Relaxed structures from a DFT study of one Cu atom on free-standing graphene with a six-atom hole (one ring) whose 6 rim atoms each carry one H

They can include metastable forms and reference structures, such as a clean host or a free molecule. Learned potentials proposed many of the starting structures, and made any amorphous part.

A slab (C66CuH6, net moment 1 μB), relaxed in r2SCAN+rVV10:
73
Lattice="14.7285 0 0 -7.3642 12.7552 0 0 0 14" pbc="T T F"
H 13.151 0.98 6.014
H 5.783 11.78 5.994
C 11.034 0.721 6.381
C 12.257 1.439 6.421
C 4.892 11.317 6.401
C 3.669 12.035 6.373
C 9.816 1.422 6.528
C 4.911 9.915 6.542
C 2.452 11.334 6.518
C 8.59 0.708 6.583
C 9.826 2.835 6.605
C 12.275 2.839 6.572
C 11.055 3.544 6.63
C -1.211 3.557 6.648
C 1.234 9.212 6.648
C 3.691 9.211 6.608
C 6.153 9.198 6.612
C 2.461 9.92 6.59
C 1.226 12.048 6.579
C 6.149 0.708 6.706
C 7.37 1.415 6.656
C 4.92 2.835 6.74
C 7.373 2.837 6.672
C 0.005 2.889 6.721
C 6.151 3.544 6.706
C 8.598 3.544 6.658
C 1.223 3.551 6.75
C -1.218 4.971 6.676
C 1.235 4.967 6.719
C 3.693 4.964 6.722
C 6.149 4.957 6.698
C 8.599 4.958 6.686
C 11.056 4.965 6.68
C -2.449 5.676 6.683
C 0.009 5.673 6.7
C 2.467 5.673 6.714
C 4.917 5.667 6.698
C 7.375 5.662 6.691
C 9.831 5.67 6.693
C -2.447 7.088 6.701
C 0.01 7.094 6.697
C 2.467 7.086 6.689
C 4.916 7.08 6.667
C 7.374 7.082 6.682
C 9.831 7.082 6.706
C -3.671 7.791 6.715
C -1.215 7.798 6.699
C 1.235 7.798 6.683
C 3.692 7.79 6.664
C 6.146 7.784 6.651
C 8.599 7.789 6.699
C -3.668 9.21 6.738
C -1.214 9.211 6.7
C 8.587 9.205 6.72
C -2.445 9.921 6.73
C 0.008 9.919 6.665
C 7.37 9.866 6.68
H 7.356 10.943 6.728
C -2.441 11.334 6.746
C 0.006 11.34 6.651
C -1.215 12.048 6.703
C 3.695 0.722 6.804
C 2.513 1.446 6.83
C 4.923 1.421 6.753
H -0.01 1.813 6.78
C 2.476 2.831 6.787
C 3.697 3.545 6.753
C -4.888 9.925 6.765
C -4.852 11.309 6.815
C -3.67 12.033 6.798
H 1.58 0.91 6.876
H -5.785 11.845 6.865
Cu 5.153 12.745 8.006

A slab (C66CuH6, net moment 1 μB), relaxed in r2SCAN+rVV10:
73
Lattice="14.7285 0 0 -7.3642 12.7552 0 0 0 14" pbc="T T F"
H 7.363 10.921 5.839
C 3.687 0.732 6.215
C 6.142 0.719 6.197
C 8.585 0.719 6.194
C 11.041 0.732 6.204
H 1.573 0.916 6.23
H 13.154 0.916 6.204
C 4.915 1.432 6.215
C 7.363 1.427 6.205
C 9.812 1.432 6.208
C 2.504 1.455 6.232
C 12.223 1.455 6.216
C 2.468 2.84 6.242
C 4.911 2.847 6.228
C 7.363 2.85 6.223
C 9.816 2.846 6.223
C 12.259 2.84 6.233
C -1.218 3.562 6.241
C 1.217 3.562 6.245
C 3.688 3.556 6.234
C 6.141 3.559 6.23
C 8.586 3.559 6.228
C 11.039 3.556 6.229
C -1.227 4.975 6.215
C 1.225 4.976 6.217
C 3.683 4.975 6.224
C 6.138 4.971 6.235
C 8.589 4.971 6.235
C 11.044 4.975 6.222
C -2.458 5.682 6.207
C -0.001 5.679 6.204
C 2.455 5.682 6.208
C 4.905 5.68 6.226
C 7.363 5.68 6.238
C 9.821 5.681 6.225
C -2.454 7.092 6.185
C -0.001 7.099 6.179
C 2.452 7.092 6.185
C 4.901 7.092 6.213
C 7.363 7.097 6.237
C 9.826 7.093 6.214
C -3.677 7.798 6.185
C -1.224 7.805 6.17
C 1.222 7.805 6.169
C 3.675 7.798 6.183
C 6.131 7.803 6.225
C 8.595 7.803 6.225
C -3.67 9.216 6.164
C -1.222 9.218 6.158
C 1.22 9.218 6.156
C 3.668 9.215 6.16
C 6.127 9.21 6.2
C 8.599 9.21 6.201
C -4.89 9.929 6.17
C -2.45 9.929 6.159
C -0.001 9.927 6.155
C 2.448 9.928 6.155
C 4.887 9.928 6.167
C 7.363 9.913 6.236
C -4.859 11.319 6.2
C -2.449 11.343 6.169
C -0.001 11.35 6.162
C 2.447 11.343 6.162
C 4.857 11.318 6.196
C -3.679 12.043 6.192
C 3.677 12.042 6.184
C -1.223 12.058 6.174
C 1.221 12.058 6.17
H -0.001 1.825 6.311
C -0.001 2.901 6.268
H -5.793 11.852 6.25
H 5.791 11.851 6.252
Cu 7.358 10.384 8.161

A slab (C66CuH6, net moment 1 μB), relaxed in r2SCAN+rVV10:
73
Lattice="14.7285 0 0 -7.3642 12.7552 0 0 0 14" pbc="T T F"
H 13.133 0.921 5.837
C 6.144 0.706 6.238
C 8.588 0.703 6.225
C 11.034 0.706 6.209
H 1.574 0.909 6.247
C 2.507 1.446 6.248
C 4.918 1.42 6.248
C 7.367 1.412 6.238
C 9.818 1.413 6.234
C 12.262 1.424 6.24
C 2.472 2.831 6.229
C 4.915 2.834 6.24
C 7.369 2.835 6.246
C 9.822 2.833 6.246
C 12.27 2.846 6.208
C 0.003 2.892 6.212
C 3.693 3.545 6.228
C 6.147 3.543 6.242
C 8.595 3.541 6.249
C 11.05 3.546 6.234
C -1.216 3.561 6.179
C 1.22 3.553 6.205
C -1.224 4.974 6.175
C 1.23 4.967 6.182
C 3.688 4.964 6.211
C 6.144 4.956 6.236
C 8.594 4.957 6.246
C 11.05 4.967 6.225
C -2.455 5.676 6.197
C 0.004 5.673 6.173
C 2.461 5.672 6.189
C 4.912 5.668 6.219
C 7.369 5.661 6.242
C 9.825 5.669 6.238
C -2.455 7.088 6.201
C 0.002 7.092 6.174
C 2.459 7.084 6.179
C 4.91 7.08 6.211
C 7.368 7.082 6.241
C 9.825 7.081 6.239
C -3.678 7.791 6.224
C -1.223 7.797 6.187
C 1.227 7.795 6.173
C 3.683 7.788 6.189
C 6.14 7.785 6.229
C 8.593 7.786 6.248
C -3.675 9.209 6.235
C -1.222 9.209 6.197
C 1.223 9.207 6.175
C 3.677 9.207 6.183
C 6.149 9.199 6.231
C -2.452 9.919 6.222
C 0 9.916 6.187
C 2.453 9.916 6.173
C 4.898 9.922 6.207
C 7.365 9.861 6.249
H 7.364 10.938 6.25
C -2.449 11.333 6.235
C -0.001 11.337 6.201
C 2.445 11.328 6.176
C 4.861 11.307 6.214
C -1.221 12.045 6.224
C 1.221 12.043 6.197
C 3.672 12.028 6.181
C 3.688 0.722 6.258
H -0.003 1.817 6.263
C 8.584 9.201 6.259
C -4.895 9.924 6.264
C -4.859 11.309 6.288
H -5.79 11.846 6.33
H 5.789 11.849 6.267
C -3.677 12.032 6.264
Cu 12.673 1.188 8.163

A slab (C66CuH6, net moment 1 μB), relaxed in r2SCAN+rVV10:
73
Lattice="14.7285 0 0 -7.3642 12.7552 0 0 0 14" pbc="T T F"
H 7.432 10.918 6.003
H 5.737 11.896 5.999
C 6.151 9.214 6.374
C 4.903 9.935 6.373
C 7.384 9.914 6.409
C 4.892 11.353 6.407
C 6.149 7.809 6.523
C 3.687 9.231 6.521
C 11.053 0.749 6.63
C 4.918 7.105 6.585
C 7.378 7.111 6.599
C 3.692 7.813 6.584
C 8.607 7.822 6.62
C 8.607 9.23 6.558
C -4.88 9.948 6.635
C 2.467 9.946 6.596
C 2.468 11.366 6.617
C 3.688 12.07 6.554
C 6.156 0.736 6.73
C 8.599 0.737 6.679
C 7.376 1.444 6.708
C 9.824 1.45 6.667
C 12.24 1.468 6.704
C 7.378 2.866 6.708
C 9.831 2.864 6.697
C 12.276 2.854 6.745
C 6.155 3.574 6.716
C 8.601 3.575 6.701
C 11.055 3.572 6.717
C 3.698 4.991 6.721
C 6.153 4.986 6.678
C 8.603 4.988 6.69
C 11.059 4.992 6.719
C -2.442 5.7 6.728
C 0.015 5.698 6.75
C 2.472 5.699 6.72
C 4.921 5.695 6.664
C 7.378 5.694 6.659
C 9.836 5.699 6.696
C -2.439 7.111 6.707
C 0.016 7.119 6.713
C 2.47 7.11 6.662
C 9.838 7.112 6.676
C -3.663 7.817 6.68
C -1.208 7.824 6.706
C 1.24 7.823 6.675
C -3.658 9.235 6.669
C -1.206 9.237 6.7
C 1.24 9.238 6.655
C -2.437 9.947 6.699
C 0.016 9.946 6.688
C -4.85 11.335 6.711
C -2.436 11.361 6.72
C 0.016 11.368 6.695
C -3.668 12.059 6.75
C -1.208 12.075 6.72
C 1.238 12.077 6.674
C 3.7 0.749 6.797
H 13.165 0.918 6.754
C 4.929 1.448 6.763
C 0.014 2.919 6.847
C 2.483 2.858 6.827
C 4.925 2.863 6.753
C -1.203 3.579 6.793
C 1.232 3.581 6.826
C 3.703 3.573 6.771
C -1.212 4.994 6.759
C 1.241 4.994 6.768
H -5.789 11.861 6.764
H 1.589 0.933 6.902
C 2.519 1.473 6.85
H 0.012 1.844 6.899
Cu 6.261 10.852 8.001

A slab (C66H6), relaxed in r2SCAN+rVV10:
72
Lattice="14.7285 0 0 -7.3642 12.7552 0 0 0 14" pbc="T T F"
C 8.581 9.21 6.944
C 7.363 9.871 6.931
H 7.363 10.947 6.908
H -5.792 11.857 6.941
C 3.686 0.732 6.997
C 6.142 0.717 6.997
C 8.585 0.717 7.006
C 11.041 0.732 7.022
H 1.573 0.918 7.024
C 4.915 1.431 7
C 7.363 1.425 7.002
C 9.812 1.431 7.016
C 2.504 1.456 7.018
C 12.222 1.456 7.045
C 2.468 2.841 7.03
C 4.911 2.845 7.006
C 7.363 2.848 7.003
C 9.816 2.845 7.018
C 12.259 2.841 7.047
C 1.217 3.564 7.046
C 3.688 3.556 7.016
C 6.141 3.555 7.002
C 8.586 3.556 7.007
C 11.039 3.556 7.028
C -1.228 4.977 7.033
C 1.226 4.978 7.029
C 3.684 4.975 7.01
C 6.139 4.968 6.995
C 8.588 4.968 6.997
C 11.043 4.975 7.016
C -2.459 5.683 7.016
C -0.001 5.681 7.025
C 2.457 5.683 7.013
C 4.907 5.68 6.996
C 7.363 5.673 6.988
C 9.82 5.68 6.998
C -2.458 7.095 6.999
C -0.001 7.102 7.009
C 2.456 7.095 7.001
C 4.905 7.091 6.984
C 7.363 7.093 6.972
C 9.822 7.091 6.98
C -3.681 7.799 6.981
C -1.225 7.806 6.999
C 1.223 7.806 7.002
C 3.679 7.799 6.987
C 6.137 7.797 6.969
C 8.59 7.797 6.964
C -3.676 9.219 6.969
C -1.223 9.219 6.991
C 1.221 9.219 6.996
C 3.674 9.218 6.981
C 6.146 9.211 6.952
C -4.896 9.933 6.951
C -2.454 9.929 6.979
C -0.001 9.927 6.994
C 2.452 9.929 6.991
C 4.894 9.933 6.968
C -4.86 11.319 6.953
C -2.45 11.343 6.982
C -0.001 11.35 6.996
C 2.448 11.343 6.998
C 4.858 11.318 6.98
H 5.79 11.856 6.974
C -3.679 12.043 6.976
C 3.677 12.042 7.001
C -1.223 12.057 6.992
C 1.221 12.057 7.001
H 13.154 0.918 7.056
H -0.001 1.827 7.092
C -0.001 2.903 7.067
C -1.219 3.564 7.054
